Relaxed crystal structures

Cr3GeC (Cmcm), relaxed in PBEsol:
{"group": "Cmcm", "cell": {"a": 2.836, "b": 10.143, "c": 7.573}, "sites": [["Cr", "4c", 0, 0.0309, 0.25], ["Cr", "8f", 0, 0.3737, 0.0447], ["Ge", "4c", 0, 0.7393, 0.25], ["C", "4a", 0, 0, 0]]}

Cr3CAs (Cmcm), relaxed in r2SCAN:
{"group": "Cmcm", "cell": {"a": 3.228, "b": 10.407, "c": 7.49}, "sites": [["Cr", "4c", 0, 0.0579, 0.25], ["Cr", "8f", 0, 0.3804, 0.0621], ["As", "4c", 0, 0.7413, 0.25], ["C", "4a", 0, 0, 0]]}

Cr3CAs (Cmcm), no spin, relaxed in r2SCAN:
{"group": "Cmcm", "cell": {"a": 2.909, "b": 10.235, "c": 7.428}, "sites": [["Cr", "4c", 0, 0.0367, 0.25], ["Cr", "8f", 0, 0.3767, 0.053], ["As", "4c", 0, 0.7348, 0.25], ["C", "4a", 0, 0, 0]]}

Mn3BC (Cmcm), relaxed in r2SCAN:
{"group": "Cmcm", "cell": {"a": 2.93, "b": 9.273, "c": 7.047}, "sites": [["Mn", "4c", 0, 0.084, 0.25], ["Mn", "8f", 0, 0.3612, 0.0605], ["B", "4c", 0, 0.7419, 0.25], ["C", "4a", 0, 0, 0]]}

V3SnC (Pm-3m), relaxed in r2SCAN:
{"group": "Pm-3m", "cell": {"a": 4.095}, "sites": [["V", "3c", 0, 0.5, 0.5], ["Sn", "1a", 0, 0, 0], ["C", "1b", 0.5, 0.5, 0.5]]}

LiCo3C (Pm-3m), relaxed in r2SCAN:
{"group": "Pm-3m", "cell": {"a": 3.761}, "sites": [["Co", "3c", 0, 0.5, 0.5], ["Li", "1a", 0, 0, 0], ["C", "1b", 0.5, 0.5, 0.5]]}

CaCo3C (Pm-3m), relaxed in r2SCAN:
{"group": "Pm-3m", "cell": {"a": 3.918}, "sites": [["Co", "3c", 0, 0.5, 0.5], ["Ca", "1a", 0, 0, 0], ["C", "1b", 0.5, 0.5, 0.5]]}

MgCo3C (Pm-3m), relaxed in PBEsol:
{"group": "Pm-3m", "cell": {"a": 3.727}, "sites": [["Co", "3c", 0, 0.5, 0.5], ["Mg", "1a", 0, 0, 0], ["C", "1b", 0.5, 0.5, 0.5]]}
